Relaxed surfaces of Bi3OTe3 (P63/m)

Miller indices refer to the conventional cell with roughly a = 9.1 Å, c = 6.6 Å. A slab's termination, or an adsorbate's site, needn't be the most stable one. Unless it was free, the lattice is the bulk crystal's, which may come from another functional.

A (21-32) slab with Bi2Te6 beyond the crystal's formula (32 Bi, 10 O and 36 Te atoms), relaxed in r2SCAN+rVV10:
78
Lattice="11.0832 0 0 -3.5088 18.7914 0 0 0 27.7497" pbc="T T F"
Te 2.073 9.338 7.366
Te -1.079 13.37 7.488
Te 2.437 15.925 7.494
Bi 0.329 18.256 7.877
Te 6.749 16.073 8.27
Bi -0.45 10.52 8.557
Te 1.365 1.184 8.717
O -0.544 16.847 9.236
Te 5.695 1.101 9.419
Te 5.947 8.09 9.376
Bi 7.654 13 9.356
Bi 4.283 17.294 9.395
Te 2.592 5.251 9.522
Bi 3.606 10.165 9.595
Bi 0.486 14.881 9.564
O 8.554 11.041 9.843
Bi -2.519 17.356 10.273
Te -0.872 7.938 10.417
Te 1.2 11.847 10.723
Bi 3.084 2.461 10.803
O 2.881 8.737 11.132
Bi 7.805 9.645 11.246
Bi 4.078 6.909 11.434
Te -2.016 14.486 11.555
Te 9.557 0.01 11.716
Bi 0.315 4.94 11.675
Te 5.664 11.979 11.771
Te 2.583 16.161 11.844
Bi 7.367 2.321 12.057
O 1.274 3.044 12.121
Bi 1.051 9.191 12.36
Te -0.661 18.73 12.74
Te 5.051 3.989 13.019
Bi 3.052 13.315 13.008
O 6.69 0.921 13.502
Bi 0.507 1.665 13.696
Te 1.733 6.482 13.711
Te 9.32 3.941 13.837
Bi 0.086 15.73 13.795
Te -1.467 10.764 13.912
Te 6.12 8.222 14.038
Bi 4.258 17.766 13.955
Bi 7.346 13.04 14.053
O 1.163 13.783 14.248
Bi 4.801 1.389 14.741
Te 2.802 10.716 14.73
Te 5.005 14.765 15.01
Bi 6.802 5.514 15.389
O 6.579 11.66 15.629
Bi 0.486 12.383 15.692
Te 1.761 17.335 15.906
Te 2.189 2.725 15.979
Te -1.705 14.695 16.033
Bi 7.537 9.765 16.075
Te 9.868 0.218 16.195
Bi 3.774 7.795 16.316
Bi 0.048 5.06 16.504
O 4.971 5.967 16.617
Bi 4.769 12.244 16.947
Te 6.653 2.858 17.026
Te 8.725 6.766 17.332
Bi 6.863 16.14 17.477
O 10.382 3.663 17.907
Bi 4.247 4.539 18.155
Te 5.26 9.454 18.228
Bi 3.858 18.615 18.185
Te 2.158 13.604 18.331
Bi 0.199 1.704 18.394
Te 1.906 6.614 18.374
Bi 0.061 16.202 18.354
O 4.888 16.649 18.513
Te 6.488 13.52 19.032
Bi 8.303 4.184 19.193
Te -2.405 17.423 19.479
Bi 4.015 15.24 19.873
Te 8.931 1.335 20.261
Te 1.907 17.571 20.255
Te 5.78 5.366 20.383

A (21-32) slab with Bi2Te4 beyond the crystal's formula (32 Bi, 10 O and 34 Te atoms), relaxed in r2SCAN+rVV10:
76
Lattice="11.0832 0 0 -3.5088 18.7914 0 0 0 27.7497" pbc="T T F"
Te -1.303 13.527 7.542
Te 2.311 16.006 7.567
Bi 0.2 18.237 7.86
Te 6.725 16.165 8.356
Bi -0.801 10.791 8.71
Te 1.239 1.223 8.821
O -0.631 16.904 9.333
Te 5.549 1.127 9.384
Bi 7.423 13.272 9.357
Bi 4.196 17.559 9.445
Te 6.007 7.998 9.503
Te 2.599 5.276 9.573
Bi 3.758 9.946 9.551
Bi 0.425 14.96 9.668
O 8.535 11.118 9.861
Te -0.841 7.987 10.366
Bi -2.583 17.432 10.361
Te 1.281 11.836 10.509
Bi 2.984 2.471 10.901
O 2.956 8.723 11.166
Bi 7.826 9.697 11.373
Te 5.494 11.696 11.55
Bi 0.247 4.991 11.583
Bi 4.075 6.847 11.575
Te -2.113 14.505 11.62
Te 9.463 0.14 11.717
Te 2.56 16.24 11.812
Bi 7.293 2.349 11.973
O 1.221 3.144 12.152
Bi 1.071 9.257 12.293
Te 2.788 0.026 12.926
Bi 3.021 13.377 13.024
Te 4.98 3.968 13.103
O 6.647 0.94 13.489
Te 1.628 6.542 13.683
Te 9.228 3.973 13.776
Bi 0.099 15.703 13.784
Bi 0.439 1.867 13.852
Bi 7.413 12.837 13.898
Te -1.376 10.731 13.974
Bi 4.245 17.792 13.966
Te 6.225 8.162 14.067
O 1.206 13.764 14.261
Te 2.873 10.736 14.647
Bi 4.831 1.327 14.726
Te 5.065 14.678 14.824
Bi 6.782 5.447 15.456
O 6.632 11.56 15.597
Bi 0.559 12.355 15.776
Te 1.784 17.256 15.938
Te -1.611 14.565 16.032
Te 9.965 0.199 16.13
Te 2.359 3.008 16.2
Bi 3.778 7.858 16.175
Bi 7.605 9.713 16.167
Bi 0.026 5.008 16.376
O 4.897 5.981 16.584
Bi 4.869 12.233 16.849
Te 6.572 2.868 17.241
Te 8.694 6.717 17.383
Bi 6.927 16.064 17.389
O 10.401 3.586 17.888
Bi 3.919 18.536 18.082
Bi 4.094 4.758 18.199
Te 1.846 6.706 18.247
Te 5.254 9.428 18.177
Bi 0.148 15.936 18.304
Bi 0.43 1.432 18.392
Te 2.304 13.578 18.366
O 4.975 16.591 18.417
Te 6.614 13.481 18.929
Bi 8.654 3.913 19.04
Te -2.381 17.331 19.394
Bi 4.144 15.259 19.89
Te 9.155 1.178 20.208
Te 2.032 17.489 20.182

A (21-32) slab with Te2 beyond the crystal's formula (30 Bi, 10 O and 32 Te atoms), relaxed in r2SCAN+rVV10:
72
Lattice="11.0832 0 0 -3.5088 18.7914 0 0 0 29.6772" pbc="T T F"
Te -1.21 13.564 7.462
Bi -0.775 10.853 8.518
Te 2.379 5.521 9.539
Te 6.003 8.025 9.523
Bi 7.87 13.354 9.496
Bi 3.807 10.082 9.579
O 8.629 11.327 9.846
Te -0.846 8.259 10.382
Te 1.249 11.986 10.419
Bi 2.733 2.742 11.01
O 2.996 8.916 11.186
Te 5.448 11.834 11.345
Bi 7.813 9.841 11.407
Bi 7.411 1.78 11.513
Te 2.432 16.128 11.518
Te 6.084 18.703 11.55
Bi 0.182 5.433 11.559
Bi 4.052 7.001 11.591
Te -2.26 15.002 11.713
O 1.033 3.396 12.085
Bi 1.144 9.667 12.3
Te 4.887 3.888 12.531
Te 2.591 0.268 12.946
Bi 2.934 13.341 12.901
O 6.542 0.684 13.146
Te 8.756 3.859 13.147
Bi 4.075 17.492 13.513
Bi 0.163 15.74 13.609
Bi 0.048 2.148 13.774
Te 1.581 6.738 13.756
Te -1.357 10.976 13.791
Bi 7.515 13.1 13.779
Te 6.177 8.144 13.868
O 1.167 13.917 14.067
Bi 4.839 1.338 14.457
Te 2.953 10.906 14.789
Te 5.038 14.665 14.888
Bi 6.661 5.441 15.221
O 6.825 11.653 15.61
Te 1.815 17.427 15.809
Te 9.92 0.041 15.921
Bi 0.369 4.631 15.904
Bi 0.477 12.471 15.898
Te -1.734 14.595 15.887
Bi 7.829 9.83 16.068
Bi 3.917 8.079 16.164
Te 2.745 2.92 16.531
O 4.959 6.095 16.531
Te 8.91 6.511 16.732
Bi 5.058 12.229 16.776
Te 6.614 2.891 17.146
Bi 6.848 15.904 17.377
O -0.615 3.383 17.592
Te -0.831 10.568 17.965
Bi 0.236 1.346 18.118
Te 1.908 6.867 18.128
Bi 3.94 18.57 18.086
Bi 4.09 4.999 18.164
Te 5.56 9.443 18.159
Te 2.544 13.737 18.333
Bi 0.179 15.729 18.271
O 4.996 16.654 18.491
Bi 8.768 4.037 18.667
Te 6.743 13.584 19.258
Te -2.245 17.312 19.296
O -0.637 14.243 19.831
Te 9.121 1.258 20.138
Bi 4.185 15.488 20.098
Bi 0.122 12.217 20.182
Te 1.989 17.546 20.154
Bi -2.316 14.717 21.159
Te -1.881 12.007 22.215

A (21-32) slab with Te2 beyond the crystal's formula (30 Bi, 10 O and 32 Te atoms), relaxed in r2SCAN+rVV10:
72
Lattice="11.0832 0 0 -3.5088 18.7914 0 0 0 27.7497" pbc="T T F"
Te -1.231 13.453 7.531
Te 2.476 15.945 7.649
Bi 0.694 18.205 7.952
Te 1.451 1.292 8.653
Bi -0.671 10.733 8.683
O -0.422 16.951 9.29
Bi 7.585 13.006 9.398
Te 5.741 1.387 9.533
Te 5.997 7.896 9.54
Te 2.523 5.309 9.604
Bi 0.537 14.973 9.644
Bi 3.786 10.043 9.76
O 8.592 11.079 9.83
Bi -2.463 17.535 10.144
Te -0.886 7.967 10.35
Te 1.297 11.862 10.648
Bi 3.095 2.485 10.76
O 2.932 8.737 11.22
Bi 7.86 9.544 11.349
Te 5.46 11.708 11.501
Te -2.122 14.539 11.533
Bi 4.056 6.791 11.595
Bi 0.205 4.888 11.723
Te 9.665 0.082 11.817
Te 2.578 16.13 11.873
Bi 7.336 2.237 12.045
O 1.169 3.033 12.124
Bi 1.045 9.278 12.391
Te -0.787 18.631 12.502
Te 5.112 4.068 13.056
Bi 3.147 13.39 13.063
O 6.601 0.887 13.497
Bi 0.429 1.551 13.596
Te 1.582 6.521 13.743
Bi 0.165 15.739 13.668
Te -1.472 10.818 13.778
Te 9.325 3.886 13.971
Te 6.271 8.184 14.007
Bi 4.179 17.757 14.082
Bi 7.424 13.153 14.154
O 1.252 13.818 14.252
Bi 4.706 1.314 14.687
Te 2.74 10.636 14.694
Te 5.131 14.864 15.248
Bi 6.807 5.427 15.359
O 6.684 11.671 15.626
Bi 0.517 12.467 15.705
Te -1.813 14.622 15.933
Te 1.766 17.365 15.876
Bi 7.647 9.816 16.027
Te 9.975 0.165 16.217
Te 2.393 2.996 16.249
Bi 3.797 7.914 16.155
Bi -0.007 5.16 16.4
O 4.921 5.967 16.53
Bi 4.757 12.219 16.99
Te 6.556 2.842 17.101
Te 8.739 6.737 17.4
Bi 6.807 15.961 17.606
O 10.344 3.626 17.92
Bi 4.067 4.661 17.99
Te 5.329 9.395 18.145
Bi 3.806 18.522 18.106
Te 1.856 6.808 18.209
Te 2.112 13.318 18.217
Bi 0.268 1.698 18.352
O 4.766 16.545 18.459
Bi 8.523 3.972 19.066
Te 6.402 13.413 19.097
Bi 3.65 15.291 19.798
Te 1.868 17.551 20.1
Te 9.084 1.251 20.218

A (21-32) slab (30 Bi, 10 O and 30 Te atoms), relaxed in r2SCAN+rVV10:
70
Lattice="11.0832 0 0 -3.5088 18.7914 0 0 0 27.1077" pbc="T T F"
Bi 2.913 16.189 7.468
Bi 0.618 18.105 8.212
Te 5.959 10.538 8.272
Te -1.476 12.967 8.266
Bi 7.438 15.065 8.357
O 1.203 16.086 8.8
Te 2.822 13.123 9.067
Te 4.986 17.03 9.297
Bi 6.543 7.87 9.556
O 6.593 13.867 9.924
Te -1.867 16.755 10.122
Te 2.292 5.081 10.227
Bi 0.353 14.584 10.232
Te 5.001 0.996 10.333
Te 9.808 2.35 10.287
Bi 0.122 6.978 10.301
Bi 3.663 10.221 10.254
Bi 7.664 11.95 10.359
O 4.809 8.254 10.728
Bi 4.694 14.451 11.012
Te 6.516 5.105 11.286
Te 8.641 8.936 11.253
Bi 6.743 18.476 11.704
O -0.757 5.788 11.894
Bi 7.438 1.95 12.284
Bi 0.356 3.851 12.296
Bi 4.082 6.81 12.311
Te 1.72 8.783 12.382
Te 5.17 11.664 12.401
Bi 0.081 18.047 12.492
Te 2.222 15.841 12.59
Te -1.383 13.117 12.714
O 8.474 0.141 12.861
Bi 8.506 6.307 13.066
Te 6.533 15.814 13.5
Te 1.18 0.934 13.607
Bi -0.793 10.441 14.041
O -0.76 16.607 14.247
Te 9.097 3.631 14.394
Te 5.492 0.907 14.518
Bi 4.124 17.492 14.615
Te 2.543 5.084 14.707
Te 5.993 7.965 14.726
Bi 3.632 9.937 14.797
Bi 7.357 12.897 14.811
Bi 0.276 14.797 14.824
O 8.471 10.959 15.214
Bi -2.539 17.064 15.403
Te 1.198 11.643 15.821
Te -0.927 7.812 15.855
Bi 3.02 2.296 16.095
O 2.905 8.494 16.38
Bi 0.05 4.797 16.749
Bi 7.592 9.77 16.806
Te -2.095 14.397 16.821
Te 2.713 15.752 16.774
Bi 7.361 2.164 16.876
Bi 4.051 6.527 16.853
Te 5.421 11.666 16.881
Te 6.072 18.784 16.985
O 1.121 2.881 17.184
Bi 1.17 8.878 17.552
Te -0.782 18.509 17.811
Te 4.891 3.625 18.041
O 6.51 0.662 18.308
Bi 0.276 1.683 18.751
Te 9.19 3.781 18.842
Te 1.755 6.21 18.835
Bi 3.587 17.434 18.896
Bi 4.8 0.558 19.64

A (21-32) slab with Te8 beyond the crystal's formula (30 Bi, 10 O and 38 Te atoms), relaxed in r2SCAN+rVV10:
78
Lattice="11.0832 0 0 -3.5088 18.7914 0 0 0 27.7497" pbc="T T F"
Te 5.435 12.136 7.479
Te -1.419 13.488 7.5
Te 2.547 15.911 7.626
Bi 0.708 18.042 7.832
Te 6.569 16.139 8.537
Te 1.123 1.46 8.679
Bi -0.781 10.829 8.752
O -0.502 16.892 9.173
Te 10.02 2.969 9.296
Te 5.607 1.306 9.378
Bi 7.269 13.339 9.354
Te 6.147 8.079 9.5
Bi 0.411 14.839 9.538
Te 2.565 5.328 9.563
Bi 4.204 10.418 9.575
O 8.602 11.092 9.94
Bi -2.493 17.372 10.195
Te -0.765 7.942 10.404
Te 1.331 11.869 10.494
Bi 3.115 2.595 10.801
O 3.029 8.75 11.247
Bi 7.969 9.591 11.37
Bi 0.182 4.835 11.462
Bi 4.136 6.949 11.587
Te 2.464 16.062 11.717
Te 5.549 11.804 11.754
Te -1.851 14.777 11.78
Te 6.2 18.694 11.819
Bi 7.448 2.104 11.88
O 1.212 3.031 12.098
Bi 1.245 9.117 12.358
Te 2.913 0.071 12.783
Te 5.176 3.915 12.851
Bi 2.98 13.347 13.112
O 6.693 0.796 13.437
Bi 0.309 1.664 13.552
Te 9.231 3.86 13.758
Te 1.762 6.491 13.756
Bi 0.206 15.889 13.761
Te 6.091 8.213 13.993
Te -1.379 10.845 13.992
Bi 4.137 17.607 13.989
Bi 7.544 13.041 14.198
O 1.16 13.908 14.313
Bi 4.873 1.357 14.637
Te 2.676 10.79 14.899
Te 4.939 14.633 14.967
Bi 6.607 5.588 15.391
O 6.641 11.674 15.652
Bi 0.404 12.601 15.869
Te -1.856 14.802 15.931
Te 2.304 2.901 15.996
Te 1.88 17.434 16.033
Te 6.195 18.719 15.969
Bi 3.717 7.755 16.163
Bi 7.671 9.869 16.288
Bi -0.116 5.113 16.379
O 4.823 5.955 16.503
Bi 4.738 12.11 16.949
Te 6.522 2.835 17.256
Te 8.618 6.762 17.345
Bi 6.837 16.123 17.554
O 10.334 3.612 17.81
Bi 3.649 4.286 18.175
Te 1.706 6.625 18.25
Te 5.288 9.376 18.187
Bi 3.933 18.656 18.211
Bi 0.584 1.366 18.396
Te 2.246 13.398 18.372
Te -2.167 11.735 18.453
O 4.846 16.604 18.577
Bi 8.634 3.875 18.998
Te 6.73 13.244 19.071
Te -2.226 17.356 19.213
Bi 3.636 15.454 19.918
Te 1.797 17.585 20.124
Te 9.271 1.216 20.25
Te 2.417 2.569 20.271

A (21-32) slab with Bi6Te10 beyond the crystal's formula (30 Bi, 8 O and 34 Te atoms), relaxed in r2SCAN+rVV10:
72
Lattice="11.0832 0 0 -3.5088 18.7914 0 0 0 27.7497" pbc="T T F"
Te -1.301 13.62 7.568
Te 2.383 15.981 7.558
Te 6.805 16.261 8.318
Te 1.488 1.21 8.627
Bi -0.743 10.903 8.732
Bi 7.412 13.454 9.333
Te 5.964 7.973 9.445
Bi 0.267 15.336 9.547
Bi 3.94 17.3 9.523
Te 5.917 1.164 9.605
Te 2.558 5.302 9.552
Bi 3.876 10.123 9.797
O 8.573 11.128 9.84
Bi -2.151 17.402 10.032
Te -0.835 7.965 10.308
Te 1.246 11.916 10.617
Bi 2.993 2.431 10.736
O 2.971 8.771 11.194
Bi 7.924 9.619 11.262
Bi 4.064 6.816 11.541
Te 5.466 11.818 11.547
Bi 0.285 5.019 11.675
Te -2.124 14.495 11.678
Te 9.756 0.126 11.765
Bi 7.36 2.248 11.891
Te 2.427 16.185 11.925
O 1.224 3.088 12.045
Bi 1.063 9.323 12.321
Te 2.853 0.019 12.815
Te 5.108 4.01 13.04
Bi 3.017 13.342 13.127
O 6.672 0.872 13.417
Bi 0.379 1.733 13.627
Te 1.691 6.568 13.712
Te -1.56 10.645 13.79
Bi -0.041 15.672 13.864
Bi 4.385 17.823 13.886
Te 9.413 4.06 13.96
Te 6.161 8.136 14.037
Bi 7.474 12.971 14.123
O 1.181 13.832 14.333
Bi 4.836 1.362 14.622
Te 2.745 10.694 14.709
Te 5 14.685 14.934
Bi 6.79 5.381 15.429
O 6.629 11.616 15.705
Te 1.916 17.311 15.824
Bi 0.493 12.456 15.859
Te -1.903 14.578 15.985
Te 9.977 0.209 16.072
Bi 7.567 9.686 16.075
Te 2.387 2.886 16.203
Bi 3.788 7.888 16.209
Bi -0.071 5.086 16.488
O 4.882 5.933 16.556
Bi 4.859 12.274 17.014
Te 6.607 2.788 17.133
Te 8.687 6.739 17.442
Bi 6.495 16.093 17.717
O 10.363 3.576 17.909
Bi 3.977 4.581 17.953
Te 1.935 13.541 18.145
Te 5.295 9.403 18.197
Bi 0.404 16.196 18.226
Bi 4.076 18.16 18.202
Te 1.888 6.731 18.305
Bi 0.441 1.25 18.417
Bi 8.596 3.801 19.018
Te 6.365 13.494 19.123
Te -2.461 17.235 19.432
Te 9.153 1.085 20.182
Te 1.961 17.515 20.192

A (21-32) slab with Bi4Te12 beyond the crystal's formula (28 Bi, 8 O and 36 Te atoms), relaxed in r2SCAN+rVV10:
72
Lattice="11.0832 0 0 -3.5088 18.7914 0 0 0 27.2798" pbc="T T F"
Te 7.153 16.39 7.558
Te -1.645 17.945 7.882
Te 2.243 4.934 8.234
Te 9.565 2.362 8.281
Te 5.012 1.126 8.362
Bi 0.054 7.349 8.648
Te 6.454 5.102 9.234
Te 8.719 8.996 9.433
Bi 5.231 14.56 9.456
Bi 6.654 18.585 9.654
O -0.795 5.877 9.972
Bi 7.088 2.089 10.241
Bi 3.847 6.295 10.207
Te 1.948 8.944 10.156
Te 2.363 15.827 10.213
Bi 0.175 3.909 10.3
Te 5.571 11.819 10.267
Bi 0.184 18.226 10.344
Te -1.277 13.188 10.433
O 8.203 0.076 10.668
Bi 8.361 6.415 11.129
Te 1.324 1.033 11.621
Bi -0.717 10.364 11.556
Te 6.451 15.791 11.737
O -0.548 16.597 12.206
Bi 3.953 17.589 12.289
Bi 7.524 12.738 12.407
Bi 0.546 14.741 12.399
Te 9.087 3.701 12.521
Te 5.921 7.989 12.524
Te 2.226 5.294 12.57
Te 5.469 1.057 12.734
O 8.511 10.803 12.82
Bi 3.673 10.304 12.926
Bi -2.199 17.137 13.417
Te -0.844 7.879 13.508
Te 1.261 11.81 13.772
Bi 2.616 2.552 13.863
Bi 7.828 9.385 14.354
O 2.99 8.886 14.46
Te 6.032 18.631 14.546
Te -1.808 14.395 14.71
Te 5.58 11.7 14.756
Te 2.413 15.988 14.759
Bi -0.129 4.948 14.881
Bi 3.976 6.95 14.873
Bi 7.548 2.1 14.991
O 0.966 3.092 15.074
Te 5.049 3.898 15.543
Bi 1.135 9.325 15.724
Te -0.907 18.656 15.659
Bi 3.14 13.274 16.151
O 6.806 0.822 16.611
Te 1.695 6.501 16.846
Bi 0.234 1.462 16.936
Te 5.93 7.869 17.013
Bi 0.243 15.779 16.98
Bi 4.412 17.599 17.039
Te 9.138 3.861 17.067
Te -1.531 10.745 17.124
Bi 7.653 13.394 17.073
O 1.212 13.811 17.307
Bi 4.847 1.104 17.626
Bi 6.27 5.129 17.824
Te 2.782 10.693 17.846
Te 5.047 14.587 18.046
Bi 0.364 12.34 18.632
Te 6.488 18.563 18.918
Te -1.826 14.754 19.046
Te 1.936 17.327 18.999
Te 2.062 1.744 19.398
Te 4.348 3.299 19.722

A (21-32) slab with Bi4Te4 beyond the crystal's formula (34 Bi, 10 O and 34 Te atoms), relaxed in r2SCAN+rVV10:
78
Lattice="11.0832 0 0 -3.5088 18.7914 0 0 0 29.2862" pbc="T T F"
Bi 2.409 15.627 7.816
Te -1.525 13.192 8.213
Te 6.034 10.487 8.25
Bi 7.47 15.319 8.57
Te 2.97 13.209 9.205
Bi 6.557 7.729 9.389
Te 4.752 17.036 9.502
Bi 0.475 14.862 10.011
Bi 3.738 10.022 10.142
O 6.688 14.015 10.089
Te -1.826 17.047 10.122
Te 2.231 4.979 10.302
Bi 0.006 6.967 10.301
Bi 7.716 12.043 10.348
Te 9.851 2.342 10.388
O 4.787 8.102 10.594
Te 6.509 5.087 11.151
Te 8.583 8.877 11.193
Bi 4.835 14.601 11.26
Bi 6.721 18.295 11.669
O -0.795 5.803 11.953
Bi 4.07 6.658 12.185
Te 1.771 8.719 12.333
Te 5.216 11.55 12.304
Bi 7.519 2.043 12.374
Bi 0.28 3.903 12.381
Te 2.212 16.041 12.477
Te -1.342 13.213 12.61
Bi -0.03 18.137 12.785
O 8.491 0.219 12.978
Bi 8.437 6.409 13.1
Bi -0.794 10.397 13.672
Te 6.618 15.925 13.71
Te 1.112 0.98 13.817
O -0.651 16.768 14.321
Te 8.87 3.639 14.47
Te 5.405 0.999 14.585
Bi 7.4 12.803 14.551
Bi 4.205 17.694 14.616
Te 5.957 7.824 14.702
Bi 3.648 9.919 14.67
Bi 0.453 14.811 14.735
Te 2.492 5.183 14.816
O 8.504 10.846 14.965
Te -0.833 7.843 15.469
Te 1.235 11.689 15.576
Bi -2.436 17.217 15.614
Bi 2.924 2.414 16.187
O 2.871 8.604 16.308
Bi 7.883 9.477 16.501
Te -1.889 14.401 16.677
Te 5.641 11.573 16.809
Bi -0.001 4.92 16.905
Bi 3.842 6.779 16.912
Te 9.591 0.104 16.953
Te 2.637 16.064 16.982
Bi 7.292 2.165 17.101
O 1.074 3.02 17.333
Bi 1.131 9.319 17.617
Bi 3.018 13.013 18.026
Te 4.853 3.735 18.136
Te -0.73 18.737 18.094
O 6.575 0.721 18.692
Te 1.511 6.48 18.898
Bi 0.136 15.571 18.939
Bi 0.273 1.856 18.985
Te 9.131 3.844 18.984
Bi 4.114 17.592 19.144
Te -1.404 10.567 19.164
O 1.165 13.599 19.197
Bi 7.377 12.752 19.275
Te 3.101 10.578 19.785
Bi 4.804 1.094 19.897
Te 4.883 14.405 20.081
Bi 0.383 12.295 20.716
Te 1.818 17.127 21.036
Te -1.706 14.422 21.073
Bi 5.444 11.987 21.471

A (21-32) slab with Bi8Te10 beyond the crystal's formula (32 Bi, 8 O and 34 Te atoms), relaxed in r2SCAN+rVV10:
74
Lattice="11.0832 0 0 -3.5088 18.7914 0 0 0 27.7497" pbc="T T F"
Te -1.106 13.456 7.551
Te 2.507 15.837 7.611
Bi 0.353 18.241 7.898
Te 6.89 16.242 8.182
Te 1.404 1.153 8.63
Bi -1.002 10.66 8.822
Bi 7.511 13.524 9.133
Bi 4.312 17.472 9.215
O -0.46 16.879 9.339
Te 5.697 1.137 9.369
Te 2.596 5.305 9.583
Te 6.147 8.144 9.569
Bi 0.536 14.889 9.717
Bi 3.893 10.158 9.906
Te -0.71 7.942 10.437
Bi -2.4 17.452 10.369
Te 1.185 11.823 10.684
Bi 3.068 2.494 10.753
Bi 8.095 9.759 11.116
Bi 0.249 4.898 11.324
O 3.059 8.811 11.35
Te 5.537 11.95 11.495
Te -2.139 14.517 11.57
Te 9.64 0.071 11.793
Bi 4.166 6.882 11.817
Te 2.601 16.247 11.842
O 1.231 3.016 11.987
Bi 7.35 2.338 12.123
Bi 1.133 9.219 12.476
Te -0.673 18.788 12.772
Bi 2.974 13.374 12.878
Te 4.96 3.91 13.027
Bi 0.412 1.706 13.525
O 6.705 0.906 13.569
Te 9.258 4.017 13.736
Te 1.755 6.431 13.659
Bi 0.105 15.765 13.696
Te -1.405 10.688 14.014
Te 6.098 8.274 14.091
Bi 4.239 17.731 14.054
Bi 7.44 12.998 14.225
O 1.147 13.798 14.18
Te 2.892 10.794 14.723
Bi 4.878 1.33 14.872
Te 5.016 14.707 14.978
Bi 6.72 5.485 15.274
Bi 0.503 12.367 15.626
O 6.622 11.688 15.762
Bi 3.687 7.822 15.932
Te 1.743 17.248 15.908
Te -1.787 14.633 15.957
Te 9.992 0.188 16.18
Te 2.316 2.754 16.255
O 4.794 5.894 16.399
Bi 7.604 9.806 16.426
Bi -0.242 4.945 16.634
Bi 4.785 12.21 16.997
Te 6.668 2.881 17.066
Te 8.563 6.763 17.312
Bi 6.744 16.044 17.381
Bi 3.96 4.547 17.844
Bi 3.808 18.607 18.033
Te 1.705 6.56 18.181
Te 5.256 9.4 18.167
Te 2.155 13.567 18.381
O 4.804 16.617 18.411
Bi 0.032 16.023 18.535
Bi 0.341 1.181 18.617
Bi 8.855 4.044 18.928
Te 6.449 13.552 19.12
Te -2.546 17.254 19.568
Bi 3.991 15.255 19.852
Te 1.837 17.659 20.138
Te 8.959 1.248 20.199

A (21-32) slab with Bi4 beyond the crystal's formula (34 Bi, 10 O and 30 Te atoms), relaxed in r2SCAN+rVV10:
74
Lattice="11.0832 0 0 -3.5088 18.7914 0 0 0 27.1077" pbc="T T F"
Bi 4.994 0.21 6.443
Bi 2.613 16.278 7.336
Te 5.964 10.424 8.21
Te -1.404 12.946 8.219
Bi 6.047 2.376 8.291
Bi 7.476 15.103 8.268
O 1.086 16.191 8.72
Bi 3.4 1.023 8.848
Te 2.883 13.08 8.984
Te 5.009 16.955 9.071
Bi 6.536 7.823 9.591
O 6.635 13.853 9.817
Bi 0.482 14.678 10.045
Te -1.964 16.797 10.066
Bi 7.714 11.947 10.239
Te 5.87 0.327 10.331
Te 2.272 5.051 10.26
Bi 0.079 6.945 10.329
Bi 3.726 10.268 10.276
Te 9.728 2.319 10.353
O 4.811 8.233 10.748
Bi 4.759 14.488 10.897
Te 8.624 8.906 11.305
Te 6.463 5.025 11.36
Bi 6.743 18.308 11.588
O -0.796 5.751 11.919
Bi 0.288 3.81 12.313
Bi 4.043 6.822 12.346
Te 1.691 8.774 12.333
Te 5.187 11.699 12.382
Bi 7.402 1.987 12.472
Te 2.315 15.89 12.547
Te -1.46 13.079 12.567
Bi -0.046 17.978 12.599
O 8.442 0.082 12.91
Bi 8.487 6.273 13.119
Te 6.563 15.839 13.47
Te 1.151 0.909 13.637
Bi -0.773 10.475 13.988
O -0.729 16.666 14.198
Te 9.174 3.669 14.541
Bi 4.251 17.561 14.508
Te 5.399 0.858 14.561
Bi 0.311 14.761 14.636
Te 2.527 5.049 14.725
Te 6.023 7.974 14.775
Bi 3.671 9.926 14.761
Bi 7.426 12.938 14.794
O 8.509 10.997 15.189
Bi -2.538 17.231 15.52
Te 1.25 11.723 15.748
Te -0.91 7.842 15.803
Bi 2.954 2.26 16.21
O 2.903 8.515 16.359
Bi 3.987 6.48 16.832
Bi 7.634 9.803 16.779
Te 5.441 11.697 16.848
Te -2.014 14.428 16.755
Te 1.844 16.421 16.777
Bi 0 4.801 16.868
Te 6.168 18.742 17.042
Bi 7.232 2.07 17.063
O 1.079 2.895 17.29
Bi 1.177 8.925 17.517
Te -0.804 18.584 18.037
Te 4.831 3.668 18.124
Bi 4.314 15.725 18.26
O 6.627 0.556 18.388
Bi 0.238 1.645 18.84
Bi 1.666 14.372 18.816
Te 9.117 3.802 18.889
Te 1.749 6.324 18.898
Bi 5.101 0.47 19.772
Bi 2.72 16.538 20.665

A (10-12) slab (18 Bi, 6 O and 18 Te atoms), relaxed in RPBE:
42
Lattice="9.2562 0 0 0 17.3429 0 0 0 24.0916" pbc="T T F"
Te 1.599 11.358 7.407
Bi 7.937 9.904 8.019
Te 5.69 7.922 8.531
O 0.02 8.238 8.548
Bi 2.331 8.571 8.517
Te 7.123 17.209 8.578
Bi 0.753 16.455 8.778
Bi 8.395 6.267 9.271
O 9.231 14.491 9.346
Bi 6.817 14.307 9.442
Te 2.075 5.493 9.53
Te 3.586 14.845 9.552
Bi 1.343 12.83 9.978
Te 6.197 3.808 10.461
Te 7.631 11.342 10.581
Bi 3.284 2.436 11.014
Te 2.56 9.662 11.448
Bi 6.857 0.927 11.648
Bi 5.572 8.807 11.619
Te 0.971 0.413 11.739
O 4.586 0.748 11.698
Bi 2.399 6.64 12.443
O 4.671 6.819 12.393
Te 8.285 7.154 12.352
Bi 3.684 16.103 12.473
Te 6.696 15.247 12.644
Bi 5.972 5.13 13.078
Te 1.625 13.567 13.511
Te 3.06 3.758 13.63
Bi 7.914 12.08 14.114
Te 5.671 10.065 14.54
Te 7.181 2.074 14.562
Bi 2.44 10.602 14.65
O 0.025 10.418 14.745
Bi 0.862 1.3 14.821
Bi 8.503 8.454 15.314
Te 2.133 7.7 15.513
O 9.236 16.671 15.544
Bi 6.926 16.339 15.574
Te 3.567 16.987 15.56
Bi 1.319 15.006 16.072
Te 7.657 13.551 16.684
